Relaxed structures from a DFT study of these cases:
- the reaction Hf(NMe2)4 → Hf(NMe2)3* + NMe2* (Hf(NMe2)4 = tetrakis(dimethylamido)hafnium) on bare Ru(0001)
- the reaction Hf(NMe2)4 → C8H23HfN4* + H* (by C-H scission; Hf(NMe2)4 = tetrakis(dimethylamido)hafnium) on bare Ru(0001)
- tetrakis(dimethylamido)hafnium adsorbed on bare Ru(0001)

They can include metastable forms and reference structures, such as a clean host or a free molecule. Learned potentials proposed many of the starting structures, and made any amorphous part.

A slab (C8H24HfN4Ru64), relaxed in r2SCAN+rVV10 with the first 32 atoms held:
101
Lattice="10.788 0 0 -5.394 9.3427 0 0 0 27.5" pbc="T T F"
Ru 0 1.557 6
Ru 2.697 1.557 6
Ru 5.394 1.557 6
Ru 8.091 1.557 6
Ru -1.348 3.893 6
Ru 1.348 3.893 6
Ru 4.045 3.893 6
Ru 6.743 3.893 6
Ru -2.697 6.228 6
Ru 0 6.228 6
Ru 2.697 6.228 6
Ru 5.394 6.228 6
Ru -4.045 8.564 6
Ru -1.348 8.564 6
Ru 1.348 8.564 6
Ru 4.045 8.564 6
Ru 1.348 0.779 8.126
Ru 4.045 0.779 8.126
Ru 6.743 0.779 8.126
Ru 9.44 0.779 8.126
Ru 0 3.114 8.126
Ru 2.697 3.114 8.126
Ru 5.394 3.114 8.126
Ru 8.091 3.114 8.126
Ru -1.348 5.45 8.126
Ru 1.348 5.45 8.126
Ru 4.045 5.45 8.126
Ru 6.743 5.45 8.126
Ru -2.697 7.786 8.126
Ru 0 7.786 8.126
Ru 2.697 7.786 8.126
Ru 5.394 7.786 8.126
Ru 2.693 1.557 10.245
Ru 8.09 1.559 10.24
Ru -1.349 3.895 10.241
Ru 6.741 3.894 10.24
Ru -4.046 8.568 10.245
Ru -1.35 8.565 10.245
Ru -0.005 1.561 10.254
Ru 5.394 1.56 10.252
Ru 1.358 3.905 10.254
Ru 4.033 3.907 10.253
Ru -2.698 6.227 10.255
Ru 0.014 6.233 10.254
Ru 2.694 6.23 10.3
Ru 5.377 6.232 10.253
Ru 1.351 8.55 10.254
Ru 4.039 8.551 10.253
Ru 1.364 0.769 12.283
Ru 4.03 0.773 12.285
Ru 6.724 0.805 12.28
Ru 9.445 0.798 12.284
Ru -0.01 3.096 12.285
Ru 2.7 3.083 12.283
Ru 5.405 3.092 12.279
Ru 8.082 3.112 12.287
Ru 6.759 5.449 12.284
Ru -1.372 5.455 12.285
Ru -2.701 7.809 12.283
Ru -0.028 7.808 12.284
Ru 5.422 7.805 12.279
Ru 4.13 5.397 12.447
Ru 2.69 7.894 12.448
Ru 1.255 5.399 12.466
H 9.264 0.777 14.539
H -0.096 3.222 14.51
H -1.309 5.313 14.5
H 6.648 5.306 14.533
N 0.812 5.146 14.644
N 4.525 5.186 14.626
N 2.706 8.34 14.625
H 6.828 0.699 14.739
H 5.366 3.236 14.736
H 1.651 3.201 14.836
Hf 2.663 6.214 14.804
H -0.46 6.841 14.824
H 5.829 6.858 14.814
H 4.805 8.634 14.811
H 3.611 3.285 14.889
H 0.602 8.495 14.892
C 0.733 3.745 15.049
C -0.445 5.775 15.041
C 5.784 5.793 15.048
C 3.861 9.126 15.049
C 4.522 3.82 15.156
C 1.521 9.019 15.158
H 0.495 3.65 16.118
H -0.651 5.619 16.109
H 5.952 5.645 16.124
H 3.818 9.34 16.126
H 4.63 3.835 16.25
H 1.589 9.103 16.252
N 2.602 6.182 16.889
H 4.44 7.232 16.859
H 0.834 5.176 17.417
C 3.714 6.821 17.565
C 1.687 5.667 17.879
H 4.258 6.116 18.215
H 3.38 7.654 18.207
H 2.175 4.933 18.541
H 1.297 6.468 18.529

A slab (C8H24HfN4Ru64), relaxed in r2SCAN+rVV10 with the first 32 atoms held:
101
Lattice="10.788 0 0 -5.394 9.3427 0 0 0 27.5" pbc="T T F"
Ru 0 1.557 6
Ru 2.697 1.557 6
Ru 5.394 1.557 6
Ru 8.091 1.557 6
Ru -1.348 3.893 6
Ru 1.348 3.893 6
Ru 4.045 3.893 6
Ru 6.743 3.893 6
Ru -2.697 6.228 6
Ru 0 6.228 6
Ru 2.697 6.228 6
Ru 5.394 6.228 6
Ru -4.045 8.564 6
Ru -1.348 8.564 6
Ru 1.348 8.564 6
Ru 4.045 8.564 6
Ru 1.348 0.779 8.126
Ru 4.045 0.779 8.126
Ru 6.743 0.779 8.126
Ru 9.44 0.779 8.126
Ru 0 3.114 8.126
Ru 2.697 3.114 8.126
Ru 5.394 3.114 8.126
Ru 8.091 3.114 8.126
Ru -1.348 5.45 8.126
Ru 1.348 5.45 8.126
Ru 4.045 5.45 8.126
Ru 6.743 5.45 8.126
Ru -2.697 7.786 8.126
Ru 0 7.786 8.126
Ru 2.697 7.786 8.126
Ru 5.394 7.786 8.126
Ru 2.702 1.552 10.243
Ru 5.387 1.554 10.241
Ru -1.351 3.901 10.241
Ru 1.346 3.901 10.241
Ru 4.043 3.894 10.241
Ru 6.741 3.901 10.241
Ru 2.688 6.227 10.241
Ru 5.4 6.227 10.242
Ru -4.042 8.562 10.239
Ru 1.34 8.563 10.241
Ru -0.001 1.558 10.262
Ru 8.089 1.558 10.257
Ru -2.686 6.239 10.277
Ru -0.015 6.237 10.272
Ru -1.352 8.549 10.278
Ru 4.044 8.566 10.261
Ru 1.338 0.805 12.285
Ru 4.045 0.821 12.283
Ru 6.753 0.808 12.28
Ru 9.429 0.783 12.288
Ru 0.01 3.096 12.284
Ru 2.71 3.126 12.284
Ru 5.378 3.124 12.286
Ru 8.07 3.09 12.28
Ru 1.381 5.43 12.279
Ru 4.041 5.432 12.284
Ru 6.705 5.429 12.283
Ru 2.719 7.787 12.284
Ru 5.366 7.78 12.284
Ru -1.358 5.372 12.446
Ru 0.064 7.833 12.445
Ru -2.764 7.824 12.47
H 1.247 0.656 14.535
H -0.182 3.125 14.53
H 2.595 7.943 14.541
H 5.45 7.922 14.546
N -1.345 4.904 14.629
N 0.473 8.052 14.629
H 6.712 0.658 14.739
H 8.189 3.191 14.742
N -3.219 8.087 14.657
H 2.999 0.698 14.822
H 0.755 4.61 14.808
H 1.783 6.385 14.806
H 6.3 6.388 14.823
Hf -1.379 7.023 14.835
H 4.956 0.614 14.877
H 7.338 4.73 14.872
C -0.188 4.116 15.045
C 1.734 7.447 15.049
C 2.09 0.146 15.058
C 6.318 7.451 15.063
C 5.864 0.078 15.154
C 8.259 4.218 15.153
H 1.878 0.243 16.132
H -0.228 3.895 16.121
H 1.898 7.586 16.127
H 6.135 7.581 16.139
H 5.961 0.068 16.249
H 8.314 4.142 16.249
H 0.395 5.993 16.87
N -1.436 7.055 16.918
H -3.186 8.086 17.46
C -0.325 6.401 17.584
C -2.341 7.575 17.915
H -0.662 5.563 18.217
H 0.226 7.095 18.238
H -2.742 6.774 18.558
H -1.838 8.294 18.582

A slab (C8H24HfN4Ru64), relaxed in r2SCAN+rVV10 with the first 32 atoms held:
101
Lattice="10.788 0 0 -5.394 9.3427 0 0 0 27.5" pbc="T T F"
Ru 0 1.557 6
Ru 2.697 1.557 6
Ru 5.394 1.557 6
Ru 8.091 1.557 6
Ru -1.348 3.893 6
Ru 1.348 3.893 6
Ru 4.045 3.893 6
Ru 6.743 3.893 6
Ru -2.697 6.228 6
Ru 0 6.228 6
Ru 2.697 6.228 6
Ru 5.394 6.228 6
Ru -4.045 8.564 6
Ru -1.348 8.564 6
Ru 1.348 8.564 6
Ru 4.045 8.564 6
Ru 1.348 0.779 8.126
Ru 4.045 0.779 8.126
Ru 6.743 0.779 8.126
Ru 9.44 0.779 8.126
Ru 0 3.114 8.126
Ru 2.697 3.114 8.126
Ru 5.394 3.114 8.126
Ru 8.091 3.114 8.126
Ru -1.348 5.45 8.126
Ru 1.348 5.45 8.126
Ru 4.045 5.45 8.126
Ru 6.743 5.45 8.126
Ru -2.697 7.786 8.126
Ru 0 7.786 8.126
Ru 2.697 7.786 8.126
Ru 5.394 7.786 8.126
Ru 5.397 1.556 10.247
Ru 6.747 3.89 10.23
Ru -2.704 6.232 10.239
Ru 5.395 6.235 10.237
Ru -4.051 8.56 10.238
Ru -1.344 8.563 10.23
Ru 8.091 1.549 10.265
Ru -0.004 1.562 10.256
Ru 2.695 1.564 10.258
Ru -1.348 3.903 10.255
Ru 1.342 3.897 10.257
Ru 4.039 3.892 10.258
Ru -0.009 6.226 10.257
Ru 2.691 6.229 10.258
Ru 1.356 8.567 10.268
Ru 4.05 8.562 10.258
Ru 1.367 0.791 12.293
Ru 4.045 0.776 12.3
Ru 6.733 0.782 12.307
Ru 9.419 0.796 12.299
Ru 0.009 3.111 12.302
Ru 2.696 3.119 12.306
Ru 5.394 3.121 12.301
Ru 8.075 3.109 12.293
Ru 1.353 5.444 12.306
Ru 4.049 5.423 12.295
Ru 6.712 5.421 12.276
Ru -2.679 7.825 12.276
Ru -0.007 7.81 12.296
Ru 2.678 7.795 12.303
Ru -1.375 5.462 12.427
Ru 5.421 7.775 12.418
N -1.371 5.439 14.575
N 5.41 7.806 14.567
H 0.861 0.403 14.728
H 8.567 3.502 14.743
H 0.748 5.611 14.716
H 3.289 7.631 14.684
H 3.013 0.385 14.827
H 9.871 0.367 14.787
H -0.444 3.535 14.81
H 6.422 3.516 14.847
H 4.19 6.086 14.786
Hf -3.373 6.628 14.809
H -0.149 7.157 14.798
C -1.364 4.078 15.107
C -0.175 6.102 15.092
C 4.21 7.144 15.073
C 5.397 9.169 15.091
C 3.299 0.04 15.825
C 6.135 3.871 15.841
H 4.392 0.159 15.903
H 5.042 3.752 15.92
N 6.524 5.251 16.037
N -2.487 8.006 16.038
H -1.408 4.09 16.208
H -0.139 6.045 16.189
H 4.159 7.206 16.169
H 5.436 9.165 16.191
H 2.838 0.714 16.565
H 6.595 3.207 16.59
C 6.08 5.702 17.345
C -2.044 7.569 17.351
H 5.007 5.504 17.482
H -2.2 6.496 17.491
H 6.235 6.777 17.475
H -0.972 7.768 17.488
H 6.611 5.185 18.159
H -2.577 8.094 18.159

A slab (C8H24HfN4Ru64), relaxed in r2SCAN+rVV10 with the first 32 atoms held:
101
Lattice="10.788 0 0 -5.394 9.3427 0 0 0 27.5" pbc="T T F"
Ru 0 1.557 6
Ru 2.697 1.557 6
Ru 5.394 1.557 6
Ru 8.091 1.557 6
Ru -1.348 3.893 6
Ru 1.348 3.893 6
Ru 4.045 3.893 6
Ru 6.743 3.893 6
Ru -2.697 6.228 6
Ru 0 6.228 6
Ru 2.697 6.228 6
Ru 5.394 6.228 6
Ru -4.045 8.564 6
Ru -1.348 8.564 6
Ru 1.348 8.564 6
Ru 4.045 8.564 6
Ru 1.348 0.779 8.126
Ru 4.045 0.779 8.126
Ru 6.743 0.779 8.126
Ru 9.44 0.779 8.126
Ru 0 3.114 8.126
Ru 2.697 3.114 8.126
Ru 5.394 3.114 8.126
Ru 8.091 3.114 8.126
Ru -1.348 5.45 8.126
Ru 1.348 5.45 8.126
Ru 4.045 5.45 8.126
Ru 6.743 5.45 8.126
Ru -2.697 7.786 8.126
Ru 0 7.786 8.126
Ru 2.697 7.786 8.126
Ru 5.394 7.786 8.126
Ru 2.697 1.551 10.245
Ru 1.348 3.894 10.243
Ru 6.751 3.889 10.237
Ru 0.003 6.233 10.233
Ru 2.697 6.228 10.242
Ru 5.388 6.237 10.209
Ru -0.001 1.56 10.26
Ru 5.389 1.557 10.252
Ru 8.094 1.567 10.258
Ru -1.364 3.896 10.266
Ru 4.042 3.898 10.255
Ru -2.688 6.23 10.259
Ru -4.035 8.562 10.257
Ru -1.362 8.557 10.263
Ru 1.344 8.572 10.264
Ru 4.033 8.575 10.26
Ru 1.359 0.81 12.288
Ru 4.034 0.783 12.294
Ru 6.741 0.75 12.285
Ru 9.429 0.779 12.293
Ru 0.012 3.087 12.29
Ru 2.686 3.112 12.294
Ru 5.361 3.125 12.301
Ru 6.696 5.446 12.269
Ru 1.408 5.458 12.268
Ru 4.044 5.451 12.294
Ru 0.02 7.806 12.294
Ru 2.686 7.783 12.292
Ru 5.369 7.776 12.297
Ru 8.048 3.094 12.439
Ru -1.241 5.449 12.368
Ru -2.742 7.809 12.443
H 5.59 3.524 14.423
H 5.577 7.356 14.401
H -0.405 3.39 14.491
H -0.471 7.527 14.488
H 6.026 1.779 14.59
N 7.698 3.107 14.603
Hf -3.062 5.454 14.639
N -0.88 5.451 14.551
N -3.11 7.801 14.602
H -4.796 9.108 14.578
C 6.291 2.805 14.902
H 0.944 4.443 14.937
H 0.909 6.518 14.94
C -4.522 8.084 14.889
H 9.475 2.016 15.107
C -0.137 4.292 15.052
C -0.175 6.635 15.052
H -1.351 8.919 15.114
H 2.541 0.469 15.215
H 7.989 1.099 15.207
C 8.429 2.091 15.382
C -2.397 8.826 15.387
H 4.562 5.478 15.543
H 6.086 2.891 15.978
H 6.05 7.989 15.962
H -0.346 4.094 16.115
H -0.393 6.829 16.115
N 6.515 5.443 16.3
H 8.356 2.308 16.459
C 5.088 5.451 16.503
H -2.468 8.603 16.463
H 4.744 4.555 17.045
H 4.758 6.324 17.089
H -2.449 5.376 17.348
C 7.253 5.388 17.539
H 7.026 4.482 18.126
H 7.055 6.257 18.188

A slab (C8H24HfN4Ru64), relaxed in r2SCAN+rVV10 with the first 32 atoms held:
101
Lattice="10.788 0 0 -5.394 9.3427 0 0 0 27.5" pbc="T T F"
Ru 0 1.557 6
Ru 2.697 1.557 6
Ru 5.394 1.557 6
Ru 8.091 1.557 6
Ru -1.348 3.893 6
Ru 1.348 3.893 6
Ru 4.045 3.893 6
Ru 6.743 3.893 6
Ru -2.697 6.228 6
Ru 0 6.228 6
Ru 2.697 6.228 6
Ru 5.394 6.228 6
Ru -4.045 8.564 6
Ru -1.348 8.564 6
Ru 1.348 8.564 6
Ru 4.045 8.564 6
Ru 1.348 0.779 8.126
Ru 4.045 0.779 8.126
Ru 6.743 0.779 8.126
Ru 9.44 0.779 8.126
Ru 0 3.114 8.126
Ru 2.697 3.114 8.126
Ru 5.394 3.114 8.126
Ru 8.091 3.114 8.126
Ru -1.348 5.45 8.126
Ru 1.348 5.45 8.126
Ru 4.045 5.45 8.126
Ru 6.743 5.45 8.126
Ru -2.697 7.786 8.126
Ru 0 7.786 8.126
Ru 2.697 7.786 8.126
Ru 5.394 7.786 8.126
Ru -0.016 1.563 10.228
Ru 2.71 1.561 10.223
Ru -1.355 3.896 10.246
Ru 4.049 3.902 10.245
Ru 5.391 6.22 10.249
Ru -4.049 8.552 10.215
Ru 5.386 1.543 10.271
Ru 8.093 1.548 10.271
Ru 1.348 3.901 10.26
Ru 6.741 3.891 10.275
Ru -2.698 6.218 10.252
Ru -0.004 6.234 10.253
Ru 2.693 6.232 10.259
Ru -1.351 8.574 10.255
Ru 1.346 8.574 10.259
Ru 4.044 8.576 10.254
Ru 1.342 0.78 12.231
Ru 6.737 0.777 12.311
Ru 0.005 3.136 12.295
Ru 2.672 3.145 12.283
Ru 5.412 3.127 12.306
Ru 8.087 3.128 12.305
Ru 6.741 5.446 12.308
Ru -1.352 5.451 12.299
Ru 1.34 5.467 12.303
Ru 4.044 5.452 12.293
Ru -2.714 7.771 12.292
Ru -0.005 7.777 12.301
Ru 2.679 7.784 12.308
Ru 5.419 7.77 12.283
Ru 3.981 0.792 12.429
Ru 9.49 0.766 12.437
N 9.74 0.58 14.599
N 3.679 0.99 14.584
H 3.404 3.103 14.613
H 5.116 2.577 14.658
H 4.559 7.807 14.704
H 2.865 8.378 14.661
H 0.172 3.749 14.775
H -2.832 7.149 14.772
Hf 1.31 0.769 14.883
H 9.127 2.581 14.947
C 4.085 2.332 15.002
H -1.043 8.363 14.984
C 3.887 8.604 15.043
H 5.599 0.263 15.138
H 7.84 1.383 15.121
C 4.534 0.044 15.313
C 8.91 1.572 15.298
H 6.713 6.363 15.736
C 0.627 3.722 15.773
H 1.418 4.49 15.769
C -3.316 7.161 15.757
N -3.902 8.451 16.043
N 1.155 2.411 16.078
H 4.09 2.425 16.098
H 3.827 8.554 16.14
H 4.342 0.105 16.395
H 9.094 1.532 16.383
H -0.141 4.032 16.499
H -2.556 6.885 16.505
C 1.721 2.386 17.413
C -4.514 8.449 17.359
H 2.456 3.194 17.547
H 5.55 7.628 17.459
H 0.343 0.041 17.55
H 2.234 1.441 17.611
H 0.948 2.52 18.186
H -3.764 8.323 18.155

A slab (C8H24HfN4Ru64), relaxed in r2SCAN+rVV10 with the first 32 atoms held:
101
Lattice="10.788 0 0 -5.394 9.3427 0 0 0 27.5" pbc="T T F"
Ru 0 1.557 6
Ru 2.697 1.557 6
Ru 5.394 1.557 6
Ru 8.091 1.557 6
Ru -1.348 3.893 6
Ru 1.348 3.893 6
Ru 4.045 3.893 6
Ru 6.743 3.893 6
Ru -2.697 6.228 6
Ru 0 6.228 6
Ru 2.697 6.228 6
Ru 5.394 6.228 6
Ru -4.045 8.564 6
Ru -1.348 8.564 6
Ru 1.348 8.564 6
Ru 4.045 8.564 6
Ru 1.348 0.779 8.126
Ru 4.045 0.779 8.126
Ru 6.743 0.779 8.126
Ru 9.44 0.779 8.126
Ru 0 3.114 8.126
Ru 2.697 3.114 8.126
Ru 5.394 3.114 8.126
Ru 8.091 3.114 8.126
Ru -1.348 5.45 8.126
Ru 1.348 5.45 8.126
Ru 4.045 5.45 8.126
Ru 6.743 5.45 8.126
Ru -2.697 7.786 8.126
Ru 0 7.786 8.126
Ru 2.697 7.786 8.126
Ru 5.394 7.786 8.126
Ru 2.702 1.556 10.24
Ru 8.085 1.556 10.239
Ru 4.05 3.889 10.242
Ru 6.735 3.89 10.242
Ru -2.699 6.236 10.241
Ru -0.001 6.237 10.241
Ru 2.693 6.238 10.241
Ru 5.394 6.23 10.241
Ru -4.04 8.562 10.242
Ru 4.036 8.563 10.241
Ru 5.393 1.542 10.277
Ru -0.002 1.558 10.262
Ru -1.352 3.894 10.26
Ru 1.346 3.894 10.258
Ru -1.337 8.574 10.273
Ru 1.333 8.575 10.276
Ru 1.322 0.781 12.285
Ru 9.461 0.776 12.284
Ru 0.002 3.121 12.288
Ru 2.682 3.146 12.281
Ru 8.097 3.14 12.284
Ru 5.387 3.158 12.283
Ru -1.363 5.431 12.284
Ru 1.365 5.427 12.28
Ru 4.056 5.46 12.286
Ru 6.722 5.464 12.284
Ru -2.736 7.767 12.279
Ru 2.728 7.766 12.282
Ru 5.391 7.767 12.284
Ru 3.974 0.828 12.446
Ru 0.001 7.707 12.445
Ru 6.803 0.818 12.465
H 1.44 0.945 14.527
H 9.376 0.914 14.536
H 8.189 2.99 14.542
H -1.179 5.466 14.54
N 3.562 1.046 14.633
N -0.012 7.242 14.631
N 7.257 1.08 14.657
H 2.723 2.997 14.738
H 1.24 5.527 14.737
Hf 5.416 0.018 14.834
H 6.435 3.035 14.811
H -2.113 6.953 14.808
H -3.149 8.725 14.797
H 3.132 8.725 14.825
H 4.479 2.947 14.89
H 2.092 7.064 14.875
C 2.297 0.445 15.04
C -1.171 6.459 15.049
C 8.509 0.445 15.06
C 7.341 2.483 15.057
C 3.566 2.414 15.159
C 1.17 6.552 15.153
H 2.122 0.584 16.117
H 8.699 0.581 16.134
H 7.542 2.58 16.134
H -1.134 6.245 16.127
H 1.114 6.471 16.248
H 3.46 2.402 16.253
N 5.473 0.054 16.916
H -1.762 8.35 16.867
H 7.236 1.062 17.458
C -1.042 8.76 17.581
C 6.379 0.57 17.913
H 3.803 0.124 18.224
H -0.716 7.926 18.225
H 5.884 1.305 18.569
H 1.368 9.113 18.567

A slab (C8H24HfN4Ru64), relaxed in r2SCAN+rVV10 with the first 32 atoms held:
101
Lattice="10.788 0 0 -5.394 9.3427 0 0 0 27.5" pbc="T T F"
Ru 0 1.557 6
Ru 2.697 1.557 6
Ru 5.394 1.557 6
Ru 8.091 1.557 6
Ru -1.348 3.893 6
Ru 1.348 3.893 6
Ru 4.045 3.893 6
Ru 6.743 3.893 6
Ru -2.697 6.228 6
Ru 0 6.228 6
Ru 2.697 6.228 6
Ru 5.394 6.228 6
Ru -4.045 8.564 6
Ru -1.348 8.564 6
Ru 1.348 8.564 6
Ru 4.045 8.564 6
Ru 1.348 0.779 8.126
Ru 4.045 0.779 8.126
Ru 6.743 0.779 8.126
Ru 9.44 0.779 8.126
Ru 0 3.114 8.126
Ru 2.697 3.114 8.126
Ru 5.394 3.114 8.126
Ru 8.091 3.114 8.126
Ru -1.348 5.45 8.126
Ru 1.348 5.45 8.126
Ru 4.045 5.45 8.126
Ru 6.743 5.45 8.126
Ru -2.697 7.786 8.126
Ru 0 7.786 8.126
Ru 2.697 7.786 8.126
Ru 5.394 7.786 8.126
Ru -0.002 1.561 10.249
Ru 8.087 1.553 10.237
Ru -1.355 3.893 10.226
Ru 1.36 3.897 10.241
Ru 4.039 3.908 10.25
Ru 6.74 3.895 10.24
Ru -2.7 6.225 10.246
Ru -0.001 6.223 10.231
Ru -4.048 8.571 10.249
Ru -1.351 8.571 10.245
Ru 2.697 1.557 10.251
Ru 5.395 1.56 10.253
Ru 2.7 6.237 10.296
Ru 5.369 6.237 10.258
Ru 1.348 8.559 10.276
Ru 4.042 8.556 10.25
Ru 1.355 0.79 12.288
Ru 4.026 0.784 12.283
Ru 6.728 0.826 12.289
Ru 9.459 0.816 12.272
Ru 0.008 3.096 12.277
Ru 2.692 3.087 12.28
Ru 5.395 3.103 12.283
Ru 8.088 3.102 12.3
Ru 6.741 5.459 12.293
Ru -2.736 7.829 12.278
Ru -0.033 7.776 12.317
Ru 5.423 7.804 12.284
Ru 1.307 5.383 12.376
Ru -1.351 5.5 12.364
Ru 2.714 7.925 12.444
Ru 4.117 5.404 12.46
H -2.648 4.641 13.356
C -0.52 6.277 14.17
H -0.259 7.393 14.212
N 0.673 5.498 14.451
H -0.341 3.629 14.597
N 2.79 8.418 14.617
H 9.563 0.691 14.74
H 7.149 0.931 14.663
H 5.09 3.123 14.698
N 4.377 5.13 14.693
H 3.332 3.282 14.787
H 6.491 5.097 14.797
Hf 2.612 6.311 14.786
H 4.913 8.438 14.763
H 0.73 8.856 14.947
H -1.272 6.201 14.967
H 5.781 6.702 14.962
C 4.27 3.736 15.124
C 4.042 8.997 15.11
C 1.717 9.27 15.139
C 0.359 4.266 15.173
C 5.64 5.654 15.221
H 1.262 3.687 15.363
H -0.119 4.508 16.13
H 7.236 0.077 16.22
H 4.334 3.657 16.219
H 4.041 9.03 16.209
H 5.689 5.542 16.312
H 0.468 7.102 16.632
N 2.392 6.247 16.858
C 1.158 6.771 17.414
H 4.178 5.385 17.556
C 3.241 5.791 17.932
H 0.631 6.013 18.015
H 1.339 7.632 18.076
H 2.752 5.001 18.527
H 3.489 6.605 18.632

A slab (C8H24HfN4Ru64), relaxed in r2SCAN+rVV10 with the first 32 atoms held:
101
Lattice="10.788 0 0 -5.394 9.3427 0 0 0 27.5" pbc="T T F"
Ru 0 1.557 6
Ru 2.697 1.557 6
Ru 5.394 1.557 6
Ru 8.091 1.557 6
Ru -1.348 3.893 6
Ru 1.348 3.893 6
Ru 4.045 3.893 6
Ru 6.743 3.893 6
Ru -2.697 6.228 6
Ru 0 6.228 6
Ru 2.697 6.228 6
Ru 5.394 6.228 6
Ru -4.045 8.564 6
Ru -1.348 8.564 6
Ru 1.348 8.564 6
Ru 4.045 8.564 6
Ru 1.348 0.779 8.126
Ru 4.045 0.779 8.126
Ru 6.743 0.779 8.126
Ru 9.44 0.779 8.126
Ru 0 3.114 8.126
Ru 2.697 3.114 8.126
Ru 5.394 3.114 8.126
Ru 8.091 3.114 8.126
Ru -1.348 5.45 8.126
Ru 1.348 5.45 8.126
Ru 4.045 5.45 8.126
Ru 6.743 5.45 8.126
Ru -2.697 7.786 8.126
Ru 0 7.786 8.126
Ru 2.697 7.786 8.126
Ru 5.394 7.786 8.126
Ru 5.389 1.539 10.248
Ru -0.007 1.552 10.246
Ru 2.705 1.562 10.244
Ru 1.34 3.901 10.217
Ru 4.03 3.904 10.235
Ru 6.757 3.905 10.248
Ru 2.696 6.236 10.222
Ru 4.051 8.572 10.242
Ru 8.083 1.559 10.251
Ru -1.348 3.894 10.255
Ru -2.694 6.237 10.26
Ru -0.006 6.232 10.279
Ru 5.395 6.226 10.252
Ru -4.036 8.558 10.26
Ru -1.339 8.564 10.277
Ru 1.339 8.56 10.258
Ru 1.31 0.752 12.283
Ru 6.763 0.794 12.288
Ru 9.427 0.775 12.281
Ru 0.007 3.11 12.273
Ru 2.711 3.1 12.346
Ru 5.422 3.141 12.266
Ru 8.092 3.084 12.281
Ru 1.408 5.414 12.315
Ru 4.027 5.477 12.294
Ru 6.714 5.474 12.292
Ru -2.725 7.794 12.3
Ru 2.727 7.778 12.284
Ru 5.391 7.773 12.297
Ru 3.99 0.846 12.379
Ru -1.435 5.387 12.424
Ru 0.021 7.856 12.439
N 3.356 2.076 14.09
H 5.299 2.974 14.347
H 1.482 1.113 14.48
Hf 0.364 5.909 14.624
N 0.258 8.016 14.633
H 8.555 3.052 14.69
N -1.601 5.094 14.678
H 2.37 8.241 14.73
H 6.856 0.42 14.783
C 4.349 2.787 14.893
H -0.493 3.278 14.851
H 7.095 5.013 14.948
H -3.028 6.641 14.922
C 2.271 1.689 14.994
H -1.824 8.157 14.979
C -1.464 3.709 15.142
C 1.453 8.705 15.115
H 3.964 3.753 15.23
H 4.481 0.274 15.299
C -2.832 5.627 15.261
H 1.799 2.583 15.426
C -0.886 8.531 15.387
H 3.378 6.107 15.545
H 2.642 1.062 15.816
H 4.646 2.197 15.774
H -1.569 3.649 16.235
H 1.49 8.688 16.214
N 1.497 5.552 16.305
H -2.785 5.607 16.361
C 2.899 5.854 16.497
H -0.808 8.265 16.454
H 3.441 4.998 16.929
H 3.04 6.701 17.187
H -0.194 4.962 17.417
C 0.884 5.11 17.54
H 1.309 4.157 17.893
H 1.021 5.846 18.348
